Relaxed point defects in Zn3Pt4Ge4 (R-3m)

Each is one defect in a periodic cell, named by the atoms that it adds and removes. Nearby atoms may have rearranged, and its site needn't be the most stable one. Unless it was free, the lattice is the bulk crystal's, which may come from another functional.

One interstitial H atom (Ge12HPt12Zn9), relaxed in r2SCAN with the lattice free:
34
Lattice="-12.5148 -2.5299 12.1545 18.8305 6.2135 -12.1164 -25.1155 -2.5834 12.0556" pbc="T T T"
Zn 4.16 2.499 -1.821
Pt 2.076 1.214 -0.937
Zn 2.07 3.697 -0.293
Pt -4.212 2.399 0.781
Pt 0.015 2.462 0.809
H 2.907 3.229 1.643
Zn -6.302 1.191 1.723
Zn -2.054 1.309 1.749
Ge -8.266 2.322 3.345
Ge -4.107 2.356 3.275
Ge 0.099 2.388 3.304
Pt -10.384 1.09 4.27
Pt -6.159 1.1 4.321
Pt -1.973 1.141 4.34
Ge -8.289 -0.115 5.127
Ge -4.073 -0.096 5.168
Ge -14.626 1.133 6.864
Ge -10.424 1.156 6.894
Ge -6.214 1.172 6.93
Pt -16.726 -0.099 7.681
Pt -12.525 -0.065 7.704
Pt -8.327 -0.05 7.734
Ge -18.839 -1.315 8.725
Ge -14.621 -1.305 8.716
Ge -10.429 -1.29 8.747
Zn -16.767 -0.113 10.264
Zn -12.518 -0.024 10.291
Pt -18.913 -1.275 11.238
Pt -14.605 -1.269 11.183
Zn -20.957 -2.543 12.083
Zn -12.548 -2.503 12.136
Pt -20.986 -0.075 12.975
Zn -23.072 -1.441 13.834
Ge -24.996 -2.65 17.251
